Relaxed structures: amorphous SiO2/HfO2 with an oxide layer of 50% Ga and 50% La

Each slab has the added oxide between SiO2 below and HfO2 above. Learned potentials melted, quenched and relaxed it. DFT then relaxed only its middle, for up to 12 steps.

A slab (Ga4Hf24La4O108Si24), relaxed in r2SCAN:
164
Lattice="10.5 0 0 0 10.5 0 0 0 30" pbc="T T F"
O 8.882 0.385 5.468
O 0.942 1.291 5.561
O 3.593 0.827 5.695
O 0.524 9.231 5.69
O 6.196 0.616 5.78
O 0.556 6.672 5.922
Si 10.387 0.167 6.048
O 2.601 3.229 6.203
Si 7.65 1.052 6.313
Si 2.325 1.642 6.304
O 7.774 2.646 6.261
O 9.667 4.363 6.419
O 2.803 8.039 6.427
Si 1.197 8.036 6.543
O 5.389 7.23 6.61
Si 4.857 0.524 6.678
O 7.023 5.058 6.684
Si 8.195 3.984 7.04
O 4.294 5.002 7.014
Si 0.125 5.529 6.988
Si 5.708 5.776 7.271
Si 4.173 8.086 7.287
Si 2.924 4.26 7.418
O 4.696 9.592 7.38
O 1.544 5.079 7.648
O 10.269 0.291 7.658
O 7.701 0.554 7.865
O 2.305 1.253 7.907
O 4.858 1.587 7.936
O 9.619 6.216 8.082
O 0.794 8.129 8.14
O 8.339 3.732 8.636
O 8.791 8.791 8.562
Si 8.999 10.402 8.568
Si 3.509 1.893 8.814
O 3.242 3.494 8.823
O 3.883 7.493 8.781
Si 9.894 7.629 8.819
O 5.988 5.991 8.859
Si 5.094 6.989 9.767
O 9.063 0.419 10.103
Si 8.351 3.824 10.239
O 6.018 8.254 10.159
O 3.601 1.31 10.301
O 10.113 7.374 10.405
O 7.401 2.538 10.686
O 9.881 3.454 10.663
O 6.519 0.185 10.913
Si 7.88 1.054 11.058
O 7.716 4.959 11.132
O 4.397 6.434 11.097
Si 6.315 9.178 11.432
O 1.67 2.582 11.466
O 1.025 5.311 11.492
Si 2.636 1.29 11.614
Si 0.559 3.735 11.734
O 1.965 10.306 11.707
Si 0.205 6.689 11.762
O 7.617 8.753 12.304
O 8.486 1.088 12.539
O 1.053 7.884 12.501
Hf 2.964 8.682 12.643
O 5.101 9.036 12.552
Si 4.572 5.96 12.683
O 4.648 4.376 12.789
O 9.462 6.417 12.775
O 3.532 1.382 12.975
La 6.816 3.877 13
La 9.65 9.796 13.116
O 0.049 3.605 13.249
O 6.068 6.421 13.242
O 3.448 6.885 13.398
Hf 6.571 8.164 14.117
O 2.866 9.636 14.304
Si 9.2 6.22 14.369
Si 3.306 0.747 14.467
O 8.23 4.972 14.718
Ga 0.728 4.105 14.845
O 8.531 7.672 14.794
O 7.408 9.997 14.807
O 0.121 5.918 15.091
O 2.022 1.385 15.198
O 4.667 0.92 15.277
O 7.186 2.579 15.278
O 2.439 4.222 15.32
O 10.29 10.103 15.355
Ga 6.435 0.953 15.643
O 5.695 7.841 15.818
O 10.194 2.997 15.981
Ga 8.44 3.645 16.104
La 1.231 7.9 16.1
Hf 0.615 1.166 16.585
Hf 8.567 9.489 16.571
O 3.255 7.863 16.683
O 4.685 5.609 16.936
Si 4.686 7.26 16.961
Hf 3.076 4.333 17.106
O 6.886 0.173 17.244
O 9.929 8.202 17.422
O 9.389 0.541 17.624
O 4.66 2.999 17.623
O 8.208 4.465 17.719
O 1.823 5.754 17.738
O 1.593 10.334 17.738
O 2.042 2.515 17.804
O 7.567 8.33 17.926
Ga 3.759 1.464 17.994
O 4.355 10.3 17.971
O 5.189 7.63 18.465
La 6.028 4.632 18.732
Hf 5.973 9.484 18.66
O 10.077 2.648 19.111
Hf 8.95 7.87 19.319
O 10.219 6.35 19.388
O 3.228 4.497 19.648
Hf 9.208 4.456 19.604
Hf 1.815 9.865 19.648
Hf 9.38 0.765 19.671
Hf 1.74 6.059 19.69
O 3.167 1.159 19.796
O 10.31 9.376 19.757
Hf 1.572 2.725 19.867
O 7.638 6.146 19.9
O 2.574 7.979 19.879
O 7.635 9.937 19.929
O 7.512 3.107 19.954
O 0.711 4.434 20.427
O 0.759 0.972 20.475
O 5.175 9.72 20.798
O 5.119 6.245 21.017
O 5.12 2.794 21.051
O 8.565 8.025 21.515
Hf 4.167 1.05 21.648
O 8.575 1.097 21.558
O 8.633 4.55 21.584
Hf 4.057 7.978 21.579
O 2.697 2.787 21.686
Hf 4.139 4.514 21.668
O 2.708 6.232 21.673
O 2.782 9.804 21.672
Hf 7.072 2.784 21.923
Hf 7.071 6.288 21.922
Hf 7.072 9.785 21.926
O 6.182 1.035 22.548
O 6.183 4.535 22.541
O 6.181 8.035 22.549
O 0.157 2.775 22.579
O 0.156 6.281 22.582
O 0.156 9.779 22.59
Hf 9.594 1.033 23.295
Hf 9.595 4.534 23.282
Hf 9.594 8.033 23.291
O 3.234 1.031 23.468
Hf 1.908 2.78 23.515
O 3.236 4.535 23.467
Hf 1.909 6.282 23.517
O 3.238 8.033 23.479
Hf 1.909 9.779 23.521
O 8.38 2.783 23.642
O 8.378 6.277 23.638
O 8.377 9.779 23.648
O 0.868 1.033 24.364
O 0.869 4.528 24.355
O 0.867 8.028 24.363

A slab (Ga4Hf24La4O108Si24), relaxed in r2SCAN:
164
Lattice="10.5 0 0 0 10.5 0 0 0 29" pbc="T T F"
O 8.595 2.858 5.197
O 0.786 3.398 5.373
O 10.207 0.818 5.461
O 5.875 2.416 5.518
O 2.65 5.409 5.536
O 3.262 2.797 5.672
O 3.583 8.041 5.745
O 1.741 9.798 5.737
Si 10.053 2.413 5.799
O 4.184 0.282 5.957
Si 7.246 3.088 6.098
Si 2.167 3.931 6.077
Si 4.482 1.883 6.202
O 9.866 8.601 6.155
O 5.073 6.066 6.309
Si 3.532 6.531 6.349
O 7.477 7.368 6.347
Si 3.209 9.513 6.333
Si 0.245 10.005 6.271
O 7.181 4.684 6.381
Si 6.567 6.095 6.884
Si 8.673 8.107 7.179
O 10.048 2.59 7.409
O 7.49 2.323 7.507
O 2.063 4.099 7.711
O 4.572 2.184 7.792
O 2.935 6.519 7.87
O 3.147 9.309 7.935
O 0.291 10.341 7.862
O 8.343 9.506 7.974
Si 8.811 2.454 8.429
O 8.938 7.068 8.449
O 6.499 6.269 8.505
Si 2.335 5.307 8.782
Si 9.527 10.202 8.871
O 5.222 0.376 9.142
Si 4.18 9.638 9.18
O 9.006 1.149 9.345
Si 5.125 1.976 9.261
O 8.787 3.743 9.341
Si 7.713 6.633 9.514
O 5.316 8.518 9.466
O 6.262 3.086 9.612
O 1.146 5.875 9.831
O 3.347 4.684 9.92
O 9.802 9.319 10.158
Si 7.514 3.82 10.343
O 4.025 2.229 10.402
O 7.506 7.853 10.536
O 7.6 5.409 10.602
O 3.311 9.706 10.568
Si 6.257 8.828 10.808
Si 3.745 3.651 11.1
O 2.877 7.217 11.146
O 6.793 10.277 11.241
Si 1.388 6.596 11.294
O 7.782 2.885 11.613
Si 3.605 8.55 11.678
Si 10.013 9.19 11.746
O 0.331 7.74 11.833
O 5.012 4.211 11.964
O 5.181 8.345 11.977
O 0.486 10.435 12.111
O 2.594 3.201 12.185
O 1.506 5.772 12.723
O 8.779 9.214 12.804
Ga 7.492 0.079 12.927
Si 8.261 3.168 13.121
O 9.532 4.141 13.085
O 2.898 8.909 13.109
Ga 1.527 10.218 13.507
Si 5.37 4.113 13.578
O 8.578 1.668 13.737
Si 2.895 2.631 13.678
O 6.943 3.786 13.849
Ga 0.565 4.571 13.883
O 2.616 1.066 14.026
O 6.138 0.311 14.069
O 4.441 2.837 14.095
O 4.912 5.387 14.384
Hf 1.751 7.382 14.395
O 1.878 3.486 14.615
O 0.969 9.112 14.855
O 6.117 8.342 15.097
La 4.524 9.952 15.15
O 0.506 5.938 15.194
O 7.931 6.31 15.433
O 3.276 7.507 15.458
O 9.89 3.412 15.748
Hf 7.939 8.311 15.683
O 8.797 10.082 15.665
Hf 9 1.524 15.822
La 5.184 6.45 16.304
Hf 9.289 5.322 16.396
O 7.472 2.17 16.696
La 1.668 3.097 17.076
O 9.848 7.16 17.349
O 2.661 0.949 17.514
O 7.197 8.382 17.521
O 10.303 1.121 17.577
O 2.739 5.258 17.586
O 4.637 8.801 17.672
O 5.22 4.459 17.768
O 0.174 4.665 17.944
O 5.412 1.156 17.987
O 8.034 4.841 17.992
O 1.945 8.294 17.982
Hf 6.494 3.016 18.199
Hf 1.347 10.142 18.213
Hf 1.229 6.432 18.296
Ga 6.129 9.87 18.302
O 7.801 10.389 19.032
O 2.835 3.018 19.179
La 8.701 8.095 19.235
Hf 3.912 4.811 19.333
Hf 9.235 1.167 19.427
Hf 3.875 1.293 19.351
Hf 3.76 8.229 19.438
O 7.996 2.791 19.529
Hf 9.36 4.401 19.476
O 2.655 10.108 19.705
O 2.579 6.476 19.784
O 5.12 6.55 19.782
O 10.433 9.956 19.75
O 0.017 2.823 19.901
O 5.247 2.947 19.909
O 10.304 6.303 19.884
O 5.201 9.821 19.949
O 4.031 1.165 21.543
O 9.282 1.171 21.537
O 4.028 4.669 21.541
O 9.276 4.671 21.538
O 4.03 8.169 21.544
O 9.279 8.163 21.541
O 1.307 1.164 21.739
O 6.559 1.165 21.73
O 1.305 4.666 21.744
O 6.555 4.665 21.731
O 1.307 8.159 21.742
O 6.557 8.166 21.732
Hf 0.193 2.915 22.025
Hf 5.441 2.915 22.022
Hf 0.191 6.412 22.031
Hf 5.441 6.415 22.021
Hf 0.194 9.913 22.024
Hf 5.44 9.916 22.025
Hf 2.778 1.163 23.129
Hf 8.028 1.165 23.121
Hf 2.779 4.663 23.13
Hf 8.025 4.665 23.122
Hf 2.778 8.162 23.131
Hf 8.026 8.164 23.123
O 4.071 2.914 23.495
O 6.878 2.915 23.548
O 9.319 2.917 23.494
O 4.074 6.415 23.498
O 6.879 6.416 23.547
O 9.32 6.414 23.502
O 4.072 9.918 23.501
O 6.88 9.916 23.549
O 9.32 9.918 23.491
O 1.63 2.914 23.555
O 1.632 6.412 23.562
O 1.63 9.911 23.554

A slab (Ga4Hf24La4O108Si24), relaxed in r2SCAN:
164
Lattice="10.5 0 0 0 10.5 0 0 0 29" pbc="T T F"
O 8.186 3.61 5.343
O 2.804 2.815 5.361
O 5.684 2.677 5.509
O 4.209 0.537 5.572
O 9.304 6.249 5.599
O 7.726 0.898 5.726
O 0.268 4.088 5.682
O 0.856 7.983 5.784
Si 4.201 2.12 5.934
Si 7.235 2.443 6.017
Si 9.264 4.665 6.016
O 8.827 8.846 6.025
O 6.186 9.282 6.005
O 3.549 8.567 6.092
Si 1.425 3.113 6.253
Si 9.853 7.605 6.335
Si 4.667 9.713 6.393
Si 7.643 9.903 6.418
O 0.707 1.694 6.647
Si 2.077 8.446 6.767
O 1.689 9.894 7.372
O 4.124 2.274 7.54
O 7.365 2.613 7.639
O 1.978 3.761 7.638
O 8.797 4.752 7.57
Si 0.971 0.713 7.929
O 2.145 7.383 8
O 10.065 7.369 7.962
O 4.688 10.034 7.981
O 7.71 10.076 8.029
Si 2.926 2.761 8.507
Si 7.881 3.848 8.557
O 6.337 7.794 8.63
O 10.11 0.345 8.692
Si 6.202 9.45 8.687
O 1.993 1.491 8.937
Si 0.854 7.152 8.965
O 6.924 4.981 9.154
O 8.877 2.929 9.518
O 4.668 5.983 9.509
Si 6.222 6.424 9.531
O 3.413 3.614 9.739
O 0.742 5.709 9.716
Si 9.474 1.425 9.885
O 0.9 8.261 10.194
O 6.109 9.88 10.226
Si 4.021 4.899 10.503
O 8.278 0.716 10.762
O 0.104 1.583 11.013
O 6.721 6.747 11.007
O 5.852 1.847 11.102
Si 6.713 0.49 11.233
Si 1.257 5.413 11.238
O 2.849 5.675 11.262
O 5.001 4.252 11.592
Si 1.04 8.212 11.814
O 3.37 2.117 12.036
Ga 1.563 2.309 11.961
O 0.909 4.049 11.973
Si 4.868 2.692 12.111
O 0.765 6.629 12.223
O 2.486 8.629 12.375
Si 7.191 6.519 12.534
O 8.618 7.248 12.609
O 10.383 9.032 12.645
O 6.843 0.049 12.767
O 7.362 5.006 13.01
La 9.366 0.86 13.344
O 1.03 1.289 13.359
O 6.193 7.354 13.508
O 5.491 2.694 13.6
Si 9.401 8.129 13.696
Si 3.075 8.592 13.928
O 4.307 9.646 14.031
Ga 6.737 3.855 14.229
O 3.461 7.016 14.28
O 8.479 9.28 14.382
O 2.599 3.638 14.646
La 1.392 5.545 14.642
Hf 6.316 9.558 14.564
O 8.182 2.845 14.792
O 10.213 7.307 14.778
Ga 5.162 6.632 14.885
O 1.923 9.062 14.947
La 2.379 0.925 15.179
O 5.493 4.847 15.374
O 10.283 1.603 15.693
Ga 4.053 3.543 15.665
O 10.199 4.358 15.748
Si 9.407 2.959 15.867
O 5.689 8.091 15.851
O 4.387 1.777 15.959
O 6.571 0.165 16.118
La 0.346 8.351 16.952
O 1.503 6.168 17.053
O 1.682 0.034 17.315
Hf 5.522 1.199 17.54
O 9.105 2.964 17.492
O 3.777 3.808 17.471
O 6.391 3.112 17.634
O 4.142 6.54 17.62
O 9.428 6.471 17.635
O 9.478 10.189 17.603
O 1.246 3.034 17.668
O 6.663 6.452 17.707
O 4.387 9.946 17.662
Hf 0.168 4.852 17.869
Hf 5.374 8.142 17.883
Hf 0.222 1.303 17.998
Hf 5.472 4.873 18.11
O 1.781 8.347 18.881
O 6.991 1.072 18.996
O 6.98 8.548 18.973
Hf 2.733 3.12 19.125
Hf 2.747 6.589 19.085
Hf 8.145 6.582 19.121
Hf 2.859 10.12 19.055
Hf 7.881 3.005 19.173
Hf 8.322 10.002 19.198
O 4.185 1.475 19.291
O 1.608 4.917 19.363
O 1.65 1.279 19.488
O 9.408 4.71 19.539
O 6.913 4.762 19.537
O 9.441 1.397 19.626
O 4.202 8.25 19.616
O 4.172 4.827 19.672
O 9.408 8.273 19.651
O 3.028 3.06 21.252
O 8.279 3.068 21.255
O 3.034 6.566 21.251
O 8.282 6.565 21.256
O 3.032 10.072 21.255
O 8.283 10.065 21.256
O 5.557 3.063 21.449
O 0.309 6.564 21.445
O 5.561 10.066 21.446
O 0.307 3.066 21.451
O 5.56 6.566 21.452
O 0.309 10.065 21.453
Hf 4.442 1.314 21.739
Hf 9.695 1.315 21.739
Hf 4.446 4.814 21.735
Hf 9.693 4.815 21.739
Hf 4.447 8.316 21.737
Hf 9.695 8.314 21.74
Hf 1.78 3.064 22.838
Hf 7.028 3.064 22.839
Hf 1.781 6.563 22.834
Hf 7.032 6.564 22.842
Hf 1.781 10.065 22.841
Hf 7.03 10.065 22.839
O 3.074 1.316 23.215
O 8.322 1.317 23.21
O 3.075 4.814 23.205
O 8.325 4.816 23.214
O 3.075 8.317 23.207
O 8.325 8.315 23.212
O 0.632 1.315 23.267
O 5.881 1.314 23.265
O 0.634 4.817 23.264
O 5.883 4.815 23.264
O 0.634 8.312 23.265
O 5.884 8.318 23.267

A slab (Ga4Hf24La4O108Si24), relaxed in r2SCAN:
164
Lattice="10.5 0 0 0 10.5 0 0 0 29" pbc="T T F"
O 7.322 1.73 5.217
O 6.641 9.567 5.296
O 9.236 10.458 5.325
O 0.609 8.67 5.442
O 7.77 4.581 5.535
O 7.495 7.1 5.483
O 1.306 0.767 5.685
O 10.034 6.24 5.748
Si 7.697 0.242 5.769
O 2.22 6.694 5.942
O 4.83 7.526 5.884
Si 6.352 8.117 6.029
Si 0.179 10.134 5.98
Si 7.357 3.101 6.123
Si 8.454 5.959 6.125
O 3.028 2.708 6.155
O 4.219 4.967 6.245
Si 0.727 7.261 6.242
Si 3.73 6.478 6.509
O 5.844 3.1 6.74
Si 1.938 1.7 6.857
Si 4.263 3.494 6.912
O 8.655 2.882 7.052
O 7.672 0.173 7.403
O 6.643 8.289 7.611
O 0.143 10.117 7.61
O 0.671 2.4 7.658
O 8.443 6.073 7.758
O 0.541 7.594 7.843
O 2.887 0.908 7.944
O 3.634 6.554 8.106
Si 9.725 2.888 8.239
Si 7.491 9.409 8.412
O 3.903 3.24 8.504
Si 0.024 8.908 8.691
O 10.012 4.357 8.874
O 8.921 8.855 8.986
Si 3.591 1.73 9.179
Si 8.927 5.502 9.212
O 9.04 2.028 9.388
Si 3.902 6.166 9.624
O 5.067 1.344 9.739
O 5.241 5.257 9.705
O 6.652 9.821 9.734
O 1.047 9.37 9.842
O 7.728 4.876 10.104
O 2.621 5.39 10.205
O 9.724 6.517 10.22
O 2.46 1.313 10.343
O 4.194 7.475 10.607
Si 6.159 0.554 10.656
Si 1.353 0.172 10.787
Si 6.307 4.954 10.899
Si 9.079 1.75 10.961
O 10.405 0.826 11.087
O 7.551 1.227 11.252
O 6.212 6.318 11.846
Si 10.183 6.351 11.767
O 5.924 3.749 11.874
Ga 2.392 5.127 11.943
O 5.311 0.131 11.971
O 9.373 2.884 12.085
O 0.535 5.002 12.13
Si 4.823 7.115 12.061
O 0.775 7.498 12.109
O 1.783 10.002 12.2
O 8.903 6.287 12.713
O 2.418 3.501 12.843
O 3.711 6.157 12.848
Ga 0.573 3.209 12.959
Si 0.874 8.868 12.993
O 5.119 8.314 13.099
O 9.873 9.427 13.2
Si 5.585 9.87 13.376
O 7.113 10.214 13.792
La 4.679 3.962 13.882
Si 8.309 6.13 14.211
La 8.104 2.284 14.27
Ga 8.478 9.092 14.329
O 0.105 2.225 14.399
O 7.343 4.831 14.403
O 1.631 8.729 14.393
O 7.596 7.53 14.567
O 4.602 10.181 14.627
O 5.875 2.235 14.859
O 9.464 5.886 15.327
La 1.202 0.369 15.51
La 3.616 7.556 15.467
O 5.065 5.497 15.563
O 1.911 6.105 15.667
Ga 4.836 1.066 15.786
O 9.163 9.883 15.823
O 3.315 2.072 16.155
O 8.114 3.199 16.358
Hf 6.761 4.979 16.532
O 2.778 9.613 16.602
Hf 0.361 6.006 16.723
O 6.881 6.686 17.543
O 10.18 7.823 17.65
O 0.101 0.576 17.698
O 5.159 0.691 17.667
O 5.482 3.806 17.672
O 0.02 4.157 17.666
O 4.494 7.962 17.818
Hf 9.052 9.649 17.791
O 8.006 0.902 17.94
Hf 3.849 2.608 18.065
Hf 8.864 2.806 18.16
Hf 3.64 9.708 18.347
O 7.898 4.55 18.5
O 1.62 6.218 18.479
O 2.725 1.08 18.834
O 7.379 9.195 18.91
O 2.744 3.863 18.974
Hf 6.006 7.603 19.037
Hf 6.508 0.646 19.352
Hf 0.963 4.418 19.43
Hf 0.681 7.672 19.438
Hf 0.956 0.584 19.499
Hf 6.298 4.065 19.545
O 2.053 9.191 19.453
O 5.029 2.352 19.848
O 7.563 2.404 19.769
O 10.467 2.471 19.789
O 10.053 9.512 19.833
O 5.35 5.881 19.922
O 5.054 9.558 19.903
O 10.201 5.965 20.047
O 0.959 0.684 21.594
O 6.208 0.684 21.584
O 0.958 4.182 21.591
O 6.206 4.187 21.584
O 0.959 7.688 21.59
O 6.207 7.683 21.582
O 3.68 0.688 21.776
O 8.933 0.685 21.784
O 3.677 4.185 21.776
O 8.931 4.186 21.784
O 3.681 7.685 21.784
O 8.93 7.688 21.778
Hf 4.797 2.437 22.063
Hf 10.048 2.436 22.076
Hf 4.794 5.934 22.065
Hf 10.044 5.938 22.069
Hf 4.797 9.437 22.063
Hf 10.049 9.435 22.074
Hf 2.215 0.684 23.175
Hf 7.46 0.684 23.17
Hf 2.21 4.184 23.173
Hf 7.458 4.185 23.17
Hf 2.21 7.685 23.174
Hf 7.457 7.685 23.169
O 6.164 2.438 23.537
O 0.913 5.939 23.542
O 6.16 5.936 23.541
O 0.918 9.434 23.549
O 6.165 9.436 23.538
O 0.916 2.436 23.551
O 3.36 2.435 23.593
O 8.605 2.435 23.596
O 3.355 5.931 23.594
O 8.603 5.938 23.593
O 3.361 9.438 23.593
O 8.607 9.433 23.597

A slab (Ga4Hf24La4O108Si24), relaxed in r2SCAN:
164
Lattice="10.5 0 0 0 10.5 0 0 0 29" pbc="T T F"
O 2.17 0.05 5.221
O 4.675 0.869 5.246
O 9.89 1.242 5.181
O 7.197 1.579 5.423
O 4.207 8.718 5.583
O 5.341 3.475 5.702
Si 0.76 0.581 5.874
Si 3.661 10.243 5.851
Si 5.706 1.906 5.966
O 4.379 6.017 5.96
O 2.787 3.875 6.063
Si 8.631 1.666 6.174
Si 4.265 4.461 6.415
Si 4.683 7.5 6.573
O 0.191 9.733 6.58
O 0.354 4.46 6.731
O 1.183 1.843 6.799
O 8.65 3.185 6.763
O 6.298 7.531 6.835
Si 1.56 3.396 7.01
O 8.454 5.859 7.138
O 8.646 0.603 7.416
Si 9.352 4.511 7.367
O 3.704 10.429 7.476
O 5.608 1.663 7.583
Si 7.62 7.162 7.722
O 8.622 8.437 7.719
Si 9.533 9.768 7.723
O 3.813 7.754 7.929
O 4.452 4.374 8.04
Si 4.726 0.668 8.506
O 2.054 3.38 8.556
O 9.582 4.357 8.963
Si 3.238 4.305 9.14
O 2.627 5.781 9.235
O 10.04 9.896 9.229
O 7.75 6.556 9.29
Si 3.286 7.243 9.347
O 5.579 10.024 9.327
O 4.174 1.304 9.927
Si 9.079 5.712 9.906
O 2.077 8.104 9.959
O 10.347 6.695 10.138
O 4.611 7.21 10.288
O 3.817 3.874 10.573
Si 4.923 0.07 10.763
Si 9.845 10.141 10.827
O 10.382 1.139 11.049
Si 0.886 7.637 10.98
O 8.61 5.172 11.354
O 8.336 9.946 11.376
O 0.195 8.962 11.526
O 3.986 9.468 11.455
La 6.335 3.233 11.576
Si 4.767 8.042 11.667
O 6.074 0.546 11.779
O 2.112 2.255 11.823
Si 3.24 3.354 12.058
O 6.264 8.459 12.094
O 1.509 6.881 12.277
Si 0.672 1.712 12.364
Si 7.115 9.867 12.43
O 7.911 2.448 12.773
O 4.524 2.824 12.819
O 2.713 4.69 12.8
O 6.516 5.211 12.783
O 4.112 7.094 12.79
O 10.463 3.051 12.937
Si 8.085 5.63 12.874
Si 2.718 6.265 13.159
O 0.646 0.588 13.443
O 8.287 7.033 13.575
Si 9.04 3.037 13.732
O 8.83 4.656 13.979
O 7.29 10.049 13.978
O 2.423 9.377 14.677
O 2.825 6.303 14.751
La 5.905 6.676 14.782
Ga 0.841 10.185 15.013
O 9.061 2.33 15.16
O 9.814 9.146 15.32
Ga 8.088 9.611 15.6
Ga 2.872 8.023 15.74
La 9.663 6.591 15.808
La 3.381 4.037 16.069
O 5.561 4.811 16.059
O 7.364 7.912 16.129
O 0.972 1.15 16.239
Ga 10.48 2.715 16.182
O 0.794 4.372 16.192
O 4.624 7.943 16.273
O 1.253 7.635 16.509
O 7.388 10.304 17.18
O 8.123 5.662 17.498
O 2.908 5.555 17.716
O 4.934 2.79 17.835
Hf 6.099 8.297 17.796
O 7.511 2.79 17.928
O 2.284 2.828 17.962
Hf 6.404 4.545 18.014
O 2.266 9.841 18.027
O 5.024 9.998 18.047
O 10.245 2.789 18.055
O 10.231 9.854 18.105
O 0.011 6.336 18.196
Hf 6.27 1.184 18.257
O 5.544 6.401 18.271
Hf 1.107 1.013 18.371
Hf 1.119 4.552 18.417
Hf 0.996 8.227 18.383
O 7.781 8.108 19.073
Hf 8.844 6.24 19.412
Hf 3.664 2.832 19.543
Hf 8.813 2.828 19.535
Hf 3.865 6.226 19.475
Hf 3.675 9.784 19.538
O 2.56 7.856 19.55
Hf 8.876 9.79 19.55
O 7.705 0.965 19.675
O 2.534 1.079 19.811
O 7.692 4.59 19.757
O 5.049 4.466 19.869
O 2.47 4.552 19.932
O 5.018 8.166 19.933
O 5.051 1.149 19.963
O 10.252 1.086 19.981
O 10.209 4.515 19.956
O 10.172 8.094 20.019
O 3.86 2.808 21.633
O 9.111 2.802 21.629
O 3.853 6.317 21.637
O 9.105 6.312 21.629
O 3.851 9.815 21.634
O 9.102 9.812 21.627
O 1.139 2.809 21.821
O 6.388 2.81 21.821
O 1.131 6.312 21.828
O 6.38 6.313 21.83
O 1.129 9.813 21.828
O 6.379 9.811 21.829
Hf 0.017 1.062 22.113
Hf 5.267 1.062 22.116
Hf 0.022 4.557 22.112
Hf 5.271 4.559 22.117
Hf 0.016 8.062 22.114
Hf 5.264 8.063 22.122
Hf 2.604 2.81 23.215
Hf 7.856 2.807 23.212
Hf 2.602 6.312 23.218
Hf 7.855 6.31 23.214
Hf 2.6 9.813 23.218
Hf 7.852 9.81 23.214
O 1.453 1.065 23.643
O 3.895 1.062 23.59
O 6.705 1.063 23.642
O 9.145 1.057 23.587
O 1.458 4.559 23.641
O 3.899 4.561 23.586
O 6.711 4.558 23.642
O 9.15 4.556 23.58
O 1.453 8.062 23.641
O 3.894 8.067 23.594
O 6.706 8.061 23.644
O 9.146 8.062 23.584

A slab (Ga4Hf24La4O108Si24), relaxed in r2SCAN:
164
Lattice="10.5 0 0 0 10.5 0 0 0 29" pbc="T T F"
O 2.688 8.373 5.18
O 5.634 8.903 5.22
O 8.114 7.74 5.277
O 8.917 5.226 5.512
O 0.233 7.231 5.501
O 9.83 2.774 5.724
O 2.514 5.866 5.85
O 7.098 3.295 5.928
Si 9.237 6.753 5.94
Si 4.132 8.754 5.882
O 1.936 1.716 6
Si 1.753 7.309 6.027
Si 7.04 8.724 6.024
O 4.581 2.198 6.19
Si 8.638 3.799 6.225
O 4.945 4.82 6.17
O 7.721 10.191 6.243
O 3.812 10.216 6.49
O 10.269 0.332 6.596
Si 0.407 1.832 6.552
Si 5.612 3.394 6.594
Si 3.354 1.25 6.701
Si 3.883 5.871 6.745
O 4.424 7.41 6.77
Si 8.854 0.055 7.356
O 6.888 8.104 7.545
O 9.16 6.843 7.563
O 1.863 7.658 7.647
O 8.757 3.938 7.852
O 0.353 2.418 8.09
O 8.46 1.379 8.206
O 5.71 3.415 8.198
O 3.043 1.366 8.27
O 3.432 5.638 8.3
Si 8.254 7.881 8.417
O 9.001 9.326 8.4
Si 9.342 2.672 8.683
Si 2.546 6.866 8.925
Si 4.716 4.182 9.278
Si 3.517 1.516 9.813
O 3.76 7.558 9.805
O 3.646 3.2 9.9
O 1.389 6.379 9.86
O 7.994 7.584 9.967
O 5.33 5.386 10.094
O 5.027 1.047 10.153
O 9.24 2.849 10.236
O 2.485 0.698 10.711
Si 4.616 6.721 10.937
O 6.87 9.954 10.991
Si 7.252 8.399 11.207
Si 5.909 0.7 11.488
O 5.894 7.567 11.464
O 0.909 3.164 11.625
Si 9.816 3.538 11.59
La 0.139 7.073 11.649
O 0.587 9.458 11.602
O 9.475 5.075 11.679
O 6.798 2.032 11.89
Si 1.893 10.27 11.982
O 3.837 6.069 12.132
O 8.365 8.274 12.375
O 5.054 0.4 12.791
Si 1.855 2.689 12.848
O 9.14 2.731 12.845
O 3.382 3.124 12.813
O 2.941 9.343 12.79
O 1.782 1.044 13.106
Si 7.748 2.02 13.237
O 7.896 0.53 13.747
La 4.909 4.631 13.654
O 0.666 6.189 13.739
Ga 8.582 9.407 13.794
O 1.17 3.308 14.207
Hf 3.766 0.084 14.294
O 7.034 2.857 14.462
Ga 0.011 4.765 14.659
O 4.651 6.873 14.819
O 10.107 9.569 14.792
O 7.726 8.423 15.133
La 2.201 7.139 15.225
Ga 5.879 8.117 15.337
O 2.139 9.62 15.337
O 8.917 4.427 15.423
O 3.782 1.726 15.48
O 3.588 4.63 15.52
O 5.143 9.788 15.49
Si 0.731 10.302 15.737
Si 7.524 3.745 15.83
O 6.3 4.798 15.845
Hf 2.353 3.089 15.962
O 0.947 1.389 16.093
O 1.075 4.776 16.22
O 10.39 7.101 16.416
Hf 9.042 8.511 16.742
Hf 4.764 5.609 17.001
O 6.063 7.278 16.951
O 7.499 2.866 17.23
O 0.019 9.915 17.182
La 5.823 0.951 17.385
O 2.984 6.629 17.376
Ga 0.108 5.588 17.537
O 7.744 9.845 17.834
O 2.084 2.846 17.946
O 2.509 10.361 18.031
O 4.538 3.993 18.125
O 8.391 7.204 18.183
Hf 1.037 1.127 18.273
O 9.72 4.307 18.448
Hf 6.295 7.828 18.812
O 5.165 9.44 18.788
O 0.692 6.541 19.037
O 4.869 6.509 19.121
O 4.608 1.509 19.233
O 9.793 1.466 19.192
Hf 8.363 3.322 19.383
Hf 2.812 6.713 19.408
Hf 3.407 3.153 19.518
Hf 8.607 10.389 19.636
O 10.079 8.994 19.723
Hf 3.548 10.262 19.654
Hf 9.472 7.191 19.857
O 7.378 1.498 20.035
O 2.141 1.447 20.095
O 2.459 4.884 20.119
O 7.555 4.939 20.109
O 2.494 8.528 20.138
O 7.566 8.514 20.22
O 3.462 3.265 21.758
O 8.713 3.257 21.761
O 3.468 6.757 21.759
O 8.716 6.76 21.758
O 3.466 10.255 21.761
O 8.716 10.256 21.76
O 0.937 3.258 21.956
O 6.187 3.258 21.955
O 0.943 6.76 21.95
O 6.192 6.759 21.957
O 0.94 10.258 21.956
O 6.19 10.257 21.952
Hf 2.053 1.509 22.245
Hf 7.304 1.508 22.244
Hf 2.055 5.009 22.242
Hf 7.304 5.008 22.244
Hf 2.059 8.509 22.244
Hf 7.308 8.508 22.245
Hf 4.716 3.258 23.342
Hf 9.967 3.257 23.344
Hf 4.721 6.758 23.344
Hf 9.974 6.758 23.34
Hf 4.724 10.256 23.342
Hf 9.971 10.256 23.344
O 3.427 1.514 23.713
O 8.676 1.509 23.717
O 3.424 5.011 23.719
O 8.677 5.011 23.715
O 3.432 8.507 23.718
O 8.682 8.509 23.718
O 0.617 1.507 23.771
O 5.867 1.506 23.767
O 0.617 5.009 23.765
O 5.866 5.007 23.769
O 0.623 8.507 23.767
O 5.873 8.509 23.77
